Relaxed point defects in Cu2HgSnTe3S (Cm)

Each is one defect in a periodic cell, named by the atoms that it adds and removes. Nearby atoms may have rearranged, and its site needn't be the most stable one. Unless it was free, the lattice is the bulk crystal's, which may come from another functional.

One interstitial H atom (Cu12HHg6S6Sn6Te18, charge +1), loosely relaxed in r2SCAN+rVV10:
49
Lattice="-4.2021 -8.5786 5.9766 4.2021 -8.5786 -5.9766 8.6189 -4.2893 5.9575" pbc="T T T"
S 4.021 -8.597 -4.945
H 5.028 -8.62 -4.022
Te 6.323 -10.806 -1.383
Te 2.081 -10.74 -1.423
Te 2.122 -6.427 -1.417
Cu 8.51 -10.489 -0.063
Cu 4.28 -14.77 -0.033
Cu 4.169 -10.927 0.022
Cu 4.217 -6.22 0.031
Te 8.633 -12.868 1.037
Te 0.08 -12.877 1.079
Te 4.361 -8.582 1.086
S 8.538 -8.575 1.148
Te 0.111 -4.301 1.063
S 4.256 -12.867 1.176
S -0.005 -8.58 1.186
S 4.278 -4.277 1.178
Sn 6.742 -17.136 2.73
Hg 6.366 -12.861 2.736
Sn 2.329 -12.839 2.74
Sn 6.618 -8.586 2.729
Sn 2.352 -4.292 2.738
Sn 10.76 -12.875 2.815
Sn -1.923 -8.566 2.77
Hg 2.086 -8.57 2.754
Hg 2.894 -17.133 3.242
Te 6.437 -19.268 4.485
Te 6.477 -15.025 4.519
Te -2.042 -10.696 4.539
Te 2.226 -10.73 4.535
Te 6.501 -10.703 4.507
Te 6.451 -6.452 4.48
Te 2.209 -6.404 4.53
Te 2.161 -14.893 4.612
Te -2.062 -6.459 4.565
Cu 8.597 -6.282 5.831
Cu 8.574 -19.485 5.86
Cu 4.35 -15.234 5.928
Cu 0.09 -10.956 5.934
Cu 8.612 -10.964 5.936
Cu 4.376 -10.505 5.912
Cu 4.348 -6.665 5.927
Cu 8.586 -14.788 5.956
Te 4.488 -12.866 7.025
Te 0.293 -8.577 7.017
S 4.421 -8.587 7.104
Hg 6.425 -17.139 8.712
Hg 2.23 -12.862 8.684
Hg 6.493 -8.615 8.714

One interstitial H atom (Cu12HHg6S6Sn6Te18, charge -1), loosely relaxed in r2SCAN+rVV10:
49
Lattice="-4.2021 -8.5786 5.9766 4.2021 -8.5786 -5.9766 8.6189 -4.2893 5.9575" pbc="T T T"
S 4.233 -8.558 -4.727
Sn 2.273 -8.582 -3.183
Te 6.388 -10.785 -1.401
Te 2.092 -10.718 -1.408
Te 2.062 -6.455 -1.417
Cu 8.581 -10.682 -0.085
Cu 0.043 -15.221 0.046
Cu 4.299 -14.847 0.023
Cu 4.241 -11.044 0.003
Cu 4.187 -6.27 -0.024
Cu 0.056 -1.9 0.061
Te 0.134 -12.829 1.096
S 8.683 -8.797 1.118
Te 4.29 -8.66 1.055
Te 0.127 -4.299 1.11
S 4.316 -12.932 1.233
Te 8.615 -12.935 1.16
S -0.049 -8.546 1.164
S 4.285 -4.359 1.206
H 6.901 -6.656 1.409
Sn 6.671 -8.142 2.498
Hg 2.068 -8.597 2.747
Hg 2.159 -17.185 2.799
Sn 6.623 -17.079 2.831
Sn 2.369 -12.87 2.762
Sn -1.944 -8.572 2.774
Sn 2.358 -4.327 2.789
Hg 6.427 -12.701 2.948
Te 6.45 -10.4 4.425
Te 2.127 -14.997 4.528
Te -2.065 -10.718 4.541
Te 6.545 -19.255 4.554
Te 6.298 -14.98 4.627
Te 2.187 -10.758 4.561
Te -2.038 -6.468 4.586
Te 2.222 -6.454 4.569
Te 6.499 -6.377 4.693
Cu 8.52 -14.753 5.901
Cu 8.491 -10.936 5.876
Cu 4.362 -10.409 5.877
Cu 0.057 -11.027 5.971
Cu 4.338 -6.687 6.005
Cu 4.104 -15.229 6.191
Te 4.452 -12.765 7.047
Te 0.207 -8.651 7.092
S 4.33 -8.587 7.2
Hg 6.459 -17.2 8.702
Hg 6.46 -8.596 8.738
Hg 2.203 -12.857 8.802

One interstitial H atom (Cu12HHg6S6Sn6Te18, atomic moments summing to 0.7 μB), loosely relaxed in r2SCAN+rVV10:
49
Lattice="-4.2021 -8.5786 5.9766 4.2021 -8.5786 -5.9766 8.6189 -4.2893 5.9575" pbc="T T T"
S 4.243 -8.586 -5.268
H 5.292 -8.583 -4.399
Sn 2.477 -8.598 -3.118
Te 6.313 -10.829 -1.326
Te 1.995 -10.727 -1.305
Te 2.018 -6.442 -1.335
Cu 4.303 -14.781 -0.034
Cu 8.508 -10.555 0.013
Cu 4.143 -6.182 0.017
Cu 4.128 -10.98 0.051
Te 0.065 -12.923 1.083
Te 4.334 -8.58 1.06
Te 0.092 -4.253 1.064
S 4.278 -12.903 1.224
Te 8.743 -12.869 1.184
S -0.043 -8.6 1.203
S 8.497 -8.601 1.175
S 4.266 -4.26 1.201
Sn 6.697 -17.132 2.737
Sn 2.319 -12.86 2.743
Hg 10.623 -8.732 2.712
Sn 6.567 -8.605 2.741
Sn 2.323 -4.27 2.746
Hg 6.434 -12.873 2.754
Sn -1.94 -8.565 2.792
Hg 2.065 -8.561 2.75
Hg 2.821 -17.15 3.28
Te -1.971 -10.774 4.432
Te 6.419 -19.253 4.507
Te 6.394 -15.041 4.548
Te 2.223 -10.732 4.528
Te 6.465 -10.705 4.543
Te 6.441 -6.47 4.497
Te -1.976 -6.372 4.452
Te 2.229 -6.397 4.526
Te 2.121 -14.888 4.645
Cu 8.662 -19.417 5.705
Cu 8.674 -6.33 5.693
Cu 0.094 -10.954 5.933
Cu 4.344 -10.481 5.941
Cu 4.294 -15.231 6.009
Cu 8.471 -14.825 6.006
Cu 8.538 -10.95 6.029
Cu 4.34 -6.589 5.971
Te 0.232 -8.58 7.037
Te 4.457 -12.847 7.065
S 4.375 -8.55 7.108
Hg 2.186 -12.864 8.73
Hg 6.481 -8.417 8.7

Au in place of one Hg atom (AuCu12Hg5S6Sn6Te18, atomic moments summing to 0.8 μB), relaxed in r2SCAN+rVV10:
48
Lattice="-4.2021 -8.5786 5.9766 4.2021 -8.5786 -5.9766 8.6189 -4.2893 5.9575" pbc="T T T"
S 4.25 -8.602 -4.734
Sn 2.302 -8.584 -3.199
Au 6.213 -8.593 -3.222
Te 2.155 -10.699 -1.391
Te 6.423 -10.656 -1.433
Te 2.152 -6.474 -1.386
Cu 0.002 -15.287 0.006
Cu 4.255 -14.82 0.024
Cu 4.316 -10.971 -0.009
Cu 0.004 -10.512 -0.003
Cu 8.539 -10.485 -0.024
Cu 0.009 -6.682 0.012
Cu 4.323 -6.207 -0.03
Te 0.126 -12.894 1.119
Te 8.66 -12.868 1.098
Te 4.385 -8.588 1.118
Te 0.123 -4.303 1.128
S 4.282 -12.883 1.214
S 0.012 -8.601 1.224
S 8.569 -8.591 1.221
S 4.282 -4.306 1.21
Sn 6.581 -17.165 2.754
Sn 2.355 -12.91 2.816
Hg 6.399 -12.883 2.789
Sn -1.934 -8.587 2.786
Hg 2.128 -8.585 2.817
Sn 6.626 -8.582 2.785
Sn 2.357 -4.251 2.816
Te 2.226 -15.096 4.525
Te 6.495 -19.279 4.566
Te 6.485 -15.051 4.567
Te 2.176 -10.759 4.604
Te -2.072 -10.703 4.583
Te 6.487 -10.706 4.571
Te -2.071 -6.467 4.58
Te 6.471 -6.461 4.573
Te 2.19 -6.406 4.594
Cu 4.328 -15.27 5.956
Cu 0.044 -10.933 6.024
Cu 4.331 -10.5 5.963
Cu 4.327 -6.673 5.975
Cu 8.607 -6.209 5.961
Te 4.447 -12.89 7.064
Te 0.084 -8.585 7.167
S 4.35 -8.59 7.19
Hg 6.486 -17.174 8.769
Hg 2.186 -12.867 8.765
Hg 6.465 -8.578 8.76

One Te vacancy (Cu12Hg6S6Sn6Te17), relaxed in r2SCAN+rVV10:
47
Lattice="-4.2021 -8.5786 5.9766 4.2021 -8.5786 -5.9766 8.6189 -4.2893 5.9575" pbc="T T T"
S 4.104 -8.567 -4.816
Sn 2.254 -8.006 -3.14
Hg 2.202 -5.045 -2.974
Te 2.121 -10.407 -1.487
Te 6.393 -10.708 -1.446
Cu 4.214 -10.917 -0.104
Cu 4.251 -14.759 -0.025
Cu 8.502 -10.512 0.003
Cu 4.704 -6.16 0.341
Te 8.708 -12.889 1.082
Te 0.115 -12.824 1.091
S 4.273 -12.809 1.138
Te 4.366 -8.555 1.094
Te 0.144 -4.288 1.116
S -0.009 -8.65 1.247
S 8.618 -8.622 1.24
S 4.293 -4.196 1.222
Hg 1.997 -17.205 2.667
Sn 6.585 -17.162 2.735
Hg 6.42 -12.875 2.681
Sn 2.36 -12.849 2.735
Sn -1.954 -8.692 2.815
Hg 2.126 -8.573 2.817
Sn 6.672 -8.561 2.754
Sn 2.365 -4.292 2.809
Hg 10.69 -17.025 2.861
Te 2.211 -15.028 4.485
Te 6.43 -15.023 4.507
Te -2.094 -10.983 4.451
Te 6.492 -10.72 4.521
Te -2.083 -6.472 4.541
Te 6.451 -19.247 4.561
Te 2.216 -10.757 4.573
Te 6.485 -6.46 4.575
Te 2.221 -6.412 4.595
Cu 8.594 -14.769 5.844
Cu 0.011 -10.91 5.882
Cu 8.661 -6.208 5.894
Cu 8.604 -19.485 5.963
Cu 4.332 -15.31 5.969
Cu 4.354 -10.511 5.966
Cu 4.366 -6.712 5.98
Cu 8.253 -10.928 6.33
Te 0.136 -8.564 7.03
Te 4.45 -12.908 7.061
S 4.361 -8.609 7.201
Hg 2.228 -12.849 8.794

One Te vacancy (Cu12Hg6S6Sn6Te17, charge -2), relaxed in r2SCAN+rVV10:
47
Lattice="-4.2021 -8.5786 5.9766 4.2021 -8.5786 -5.9766 8.6189 -4.2893 5.9575" pbc="T T T"
S 4.248 -8.666 -5.011
Sn 2.44 -7.988 -3.284
Te 6.35 -10.687 -1.469
Te 2.048 -10.35 -1.511
Hg 2.164 -5.904 -1.05
Cu 4.249 -14.724 -0.079
Cu 4.142 -10.907 -0.143
Cu 8.455 -10.472 -0.016
Cu 4.525 -6.091 0.224
Te 8.7 -12.861 1.048
S 4.264 -12.785 1.124
Te 4.352 -8.526 1.055
S -0.032 -8.636 1.171
S 8.6 -8.577 1.204
Te 0.052 -4.231 1.15
S 4.326 -4.124 1.247
Te -0.066 -12.89 1.257
Hg 2 -17.182 2.613
Sn 6.618 -17.128 2.718
Hg 6.437 -12.872 2.671
Sn 2.285 -12.832 2.65
Sn 6.675 -8.535 2.665
Sn -1.92 -8.67 2.839
Hg 2.072 -8.589 2.751
Sn 2.345 -4.251 2.761
Hg 10.677 -16.947 2.938
Te -2.01 -11.039 4.253
Te 2.163 -14.986 4.452
Te 6.427 -15.009 4.517
Te 2.248 -10.756 4.538
Te 6.55 -10.676 4.475
Te 6.498 -6.466 4.513
Te -2.11 -6.424 4.527
Te 2.218 -6.398 4.519
Te 6.44 -19.203 4.567
Cu 8.778 -6.287 5.708
Cu -0.005 -10.867 5.832
Cu 4.269 -15.287 5.929
Cu 8.59 -14.904 5.942
Cu 4.405 -10.493 5.93
Cu 4.369 -6.663 5.938
Cu 8.601 -19.453 5.972
Cu 8.447 -10.891 6.177
Te 0.173 -8.532 7.006
Te 4.485 -12.875 7.051
S 4.378 -8.575 7.159
Hg 2.284 -12.808 8.804

One Te vacancy (Cu12Hg6S6Sn6Te17, charge -1, atomic moments summing to 0.8 μB), relaxed in r2SCAN+rVV10:
47
Lattice="-4.2021 -8.5786 5.9766 4.2021 -8.5786 -5.9766 8.6189 -4.2893 5.9575" pbc="T T T"
S 4.211 -8.623 -4.962
Sn 2.375 -8.142 -3.223
Te 6.362 -10.672 -1.474
Te 2.076 -10.449 -1.471
Hg 2.146 -5.939 -1.15
Cu 4.249 -14.72 -0.068
Cu 4.191 -10.892 -0.102
Cu 8.464 -10.469 -0.022
Cu 4.495 -6.1 0.164
S 4.265 -12.789 1.139
Te 8.692 -12.848 1.057
Te 4.345 -8.512 1.062
Te 0.097 -4.228 1.124
S -0.017 -8.625 1.19
S 8.604 -8.571 1.199
S 4.315 -4.146 1.209
Te -0.084 -12.878 1.26
Hg 2.023 -17.163 2.62
Sn 6.611 -17.124 2.72
Hg 6.418 -12.876 2.682
Sn 2.276 -12.819 2.65
Sn 6.684 -8.528 2.666
Sn -1.934 -8.669 2.815
Hg 2.086 -8.579 2.777
Sn 2.366 -4.243 2.766
Hg 10.669 -17.009 2.876
Te -2.012 -11.004 4.3
Te 2.172 -14.979 4.441
Te 6.432 -15.003 4.52
Te 2.255 -10.75 4.538
Te 6.549 -10.67 4.476
Te -2.098 -6.438 4.529
Te 2.217 -6.377 4.538
Te 6.496 -6.446 4.515
Te 6.446 -19.208 4.556
Cu 8.76 -6.239 5.733
Cu 0.02 -10.868 5.84
Cu 4.273 -15.281 5.928
Cu 8.585 -14.884 5.949
Cu 4.409 -10.484 5.931
Cu 4.365 -6.658 5.925
Cu 8.611 -19.444 5.962
Cu 8.446 -10.89 6.17
Te 4.476 -12.873 7.035
Te 0.173 -8.533 6.999
S 4.373 -8.564 7.155
Hg 2.272 -12.805 8.782

One Te vacancy (Cu12Hg6S6Sn6Te17), loosely relaxed in HSE06:
47
Lattice="-4.2021 -8.5786 5.9766 4.2021 -8.5786 -5.9766 8.6189 -4.2893 5.9575" pbc="T T T"
S 4.117 -8.558 -4.76
Sn 2.237 -8.026 -3.169
Hg 2.23 -5.042 -3
Te 6.375 -10.722 -1.475
Te 2.109 -10.379 -1.498
Cu 4.206 -10.93 -0.09
Cu 4.242 -14.745 -0.036
Cu 8.495 -10.489 -0.014
Cu 4.693 -6.146 0.342
Te 8.698 -12.868 1.063
Te 0.129 -12.843 1.109
Te 4.399 -8.561 1.113
Te 0.147 -4.277 1.121
S 4.258 -12.816 1.199
S -0.02 -8.644 1.302
S 8.587 -8.624 1.298
S 4.279 -4.196 1.288
Hg 2.032 -17.2 2.673
Sn 6.574 -17.165 2.748
Hg 6.44 -12.873 2.685
Sn 2.348 -12.855 2.752
Sn -1.974 -8.714 2.815
Hg 2.157 -8.577 2.82
Sn 6.649 -8.564 2.769
Sn 2.35 -4.293 2.822
Hg 10.71 -17.011 2.865
Te -2.101 -10.997 4.441
Te 6.457 -19.242 4.532
Te 2.199 -15.003 4.453
Te 6.428 -15.029 4.478
Te 2.225 -10.775 4.542
Te 6.498 -10.708 4.482
Te -2.085 -6.49 4.485
Te 6.469 -6.469 4.528
Te 2.221 -6.394 4.564
Cu 8.587 -14.769 5.868
Cu 0.017 -10.924 5.89
Cu 8.642 -6.192 5.897
Cu 8.621 -19.501 5.951
Cu 4.326 -15.327 5.966
Cu 4.368 -10.498 5.965
Cu 4.365 -6.719 5.984
Cu 8.272 -10.935 6.315
Te 4.464 -12.911 7.049
Te 0.151 -8.558 7.027
S 4.349 -8.606 7.258
Hg 2.259 -12.846 8.793

One Te vacancy (Cu12Hg6S6Sn6Te17, charge -1, atomic moments summing to 0.7 μB), relaxed in HSE06:
47
Lattice="-4.2021 -8.5786 5.9766 4.2021 -8.5786 -5.9766 8.6189 -4.2893 5.9575" pbc="T T T"
S 4.199 -8.607 -4.891
Sn 2.323 -8.241 -3.235
Te 6.367 -10.667 -1.499
Te 2.078 -10.488 -1.485
Hg 2.142 -5.904 -1.287
Cu 4.242 -14.716 -0.06
Cu 4.197 -10.913 -0.093
Cu 0.005 -15.157 0.004
Cu 8.486 -10.44 -0.035
Cu 4.5 -6.102 0.182
Te 8.688 -12.834 1.025
Te 4.353 -8.526 1.077
Te 0.133 -4.222 1.112
S 4.259 -12.8 1.204
Te -0.04 -12.868 1.255
S -0.025 -8.61 1.251
S 8.581 -8.564 1.253
S 4.293 -4.156 1.272
Hg 2.06 -17.141 2.624
Sn 6.586 -17.117 2.725
Hg 6.444 -12.867 2.685
Sn 2.269 -12.823 2.666
Sn 6.66 -8.526 2.674
Sn -1.952 -8.685 2.815
Hg 2.115 -8.585 2.787
Sn 2.351 -4.236 2.78
Hg 10.689 -17.035 2.863
Te -2.026 -10.98 4.301
Te 2.166 -14.966 4.423
Te 6.542 -10.655 4.446
Te 6.462 -19.198 4.514
Te 6.43 -15.003 4.483
Te 2.248 -10.76 4.517
Te -2.094 -6.464 4.488
Te 6.486 -6.454 4.489
Te 2.209 -6.369 4.507
Cu 8.753 -6.209 5.74
Cu 4.28 -15.285 5.932
Cu 0.009 -10.884 5.854
Cu 4.406 -10.472 5.936
Cu 4.356 -6.669 5.937
Cu 8.583 -14.864 5.955
Cu 8.43 -10.885 6.185
Te 4.496 -12.867 7.032
Te 0.187 -8.532 7.003
S 4.352 -8.563 7.218
Hg 2.308 -12.805 8.778

One Te vacancy (Cu12Hg6S6Sn6Te17, charge -2), loosely relaxed in HSE06:
47
Lattice="-4.2021 -8.5786 5.9766 4.2021 -8.5786 -5.9766 8.6189 -4.2893 5.9575" pbc="T T T"
S 4.252 -8.662 -4.963
Sn 2.406 -8.028 -3.302
Te 6.35 -10.684 -1.501
Te 2.056 -10.349 -1.506
Hg 2.17 -5.884 -1.083
Cu 4.247 -14.713 -0.071
Cu 4.151 -10.928 -0.128
Cu -0.001 -15.175 0.006
Cu 8.466 -10.459 -0.033
Cu 4.531 -6.077 0.225
Te 8.689 -12.86 1.013
Te 4.364 -8.528 1.059
S 4.249 -12.793 1.198
S -0.042 -8.627 1.241
S 8.566 -8.579 1.247
Te 0.073 -4.224 1.153
Te -0.035 -12.893 1.256
S 4.31 -4.126 1.311
Hg 2.023 -17.173 2.613
Sn 6.588 -17.126 2.722
Hg 6.466 -12.869 2.667
Sn 2.269 -12.847 2.67
Sn 6.648 -8.542 2.675
Sn -1.944 -8.675 2.845
Hg 2.102 -8.595 2.758
Sn 2.333 -4.239 2.78
Hg 10.695 -16.936 2.944
Te -1.998 -11.011 4.234
Te 2.159 -14.978 4.413
Te 6.542 -10.671 4.449
Te 6.453 -19.198 4.522
Te 6.422 -15.01 4.471
Te 2.249 -10.776 4.496
Te 6.492 -6.473 4.496
Te -2.1 -6.436 4.482
Te 2.208 -6.387 4.482
Cu 8.79 -6.27 5.704
Cu 0.001 -10.884 5.838
Cu 4.27 -15.298 5.92
Cu 4.4 -10.48 5.932
Cu 4.355 -6.681 5.943
Cu 8.582 -14.886 5.952
Cu 8.437 -10.895 6.193
Te 4.494 -12.875 7.041
Te 0.178 -8.53 7.01
S 4.353 -8.577 7.223
Hg 2.314 -12.809 8.805

One S vacancy (Cu12Hg6S5Sn6Te18), relaxed in r2SCAN+rVV10:
47
Lattice="-4.2021 -8.5786 5.9766 -8.6189 4.2893 -5.9575 25.6421 -8.5786 -0.0382" pbc="T T T"
Te 0.009 -0.013 -4.889
Te 13.038 -4.281 -4.782
Hg 10.685 -4.278 -3.225
Hg -2.222 -0.007 -3.187
Sn 2.234 -0.015 -3.195
Sn 6.589 -4.304 -3.143
Sn -6.267 0.023 -3.106
Te 2.137 -6.566 -1.406
Te 6.382 -6.489 -1.447
Te 10.681 -6.44 -1.411
Te 19.231 -6.384 -1.437
Te 14.96 -6.306 -1.428
Te -10.553 -2.153 -1.41
Te -2.194 -2.179 -1.397
Te 2.265 -2.154 -1.418
Te 6.406 -2.155 -1.369
Te -6.38 -2.111 -1.31
Cu 12.877 -10.3 -0.474
Cu 0.055 -2.569 -0.437
Cu 17.092 -6.679 -0.051
Cu -0.013 -6.733 -0.008
Cu 8.523 -6.684 -0.038
Cu -4.278 -6.194 0.025
Cu 4.267 -6.19 -0.024
Cu 12.813 -6.135 -0.029
Cu 8.516 -10.539 0.063
Cu 17.15 -10.531 0.098
Cu -4.274 -2.328 0.125
Cu 4.329 -2.328 0.128
Te 4.368 -8.579 1.099
Te 16.99 -12.863 1.227
S 8.547 -8.578 1.219
S 17.128 -8.562 1.224
Te 12.931 -8.437 1.176
Te 0.082 -4.436 1.21
S 4.259 -4.302 1.246
S 0.005 -8.58 1.276
S -4.325 -4.294 1.263
Sn 11.372 -12.868 2.649
Hg 14.281 -12.876 2.553
Sn 19.341 -12.848 2.758
Hg 23.398 -12.757 2.822
Hg 10.623 -8.698 2.833
Sn 6.601 -8.596 2.77
Hg 2.149 -8.55 2.841
Te 19.245 -14.987 4.534
Te 6.478 -10.706 4.573
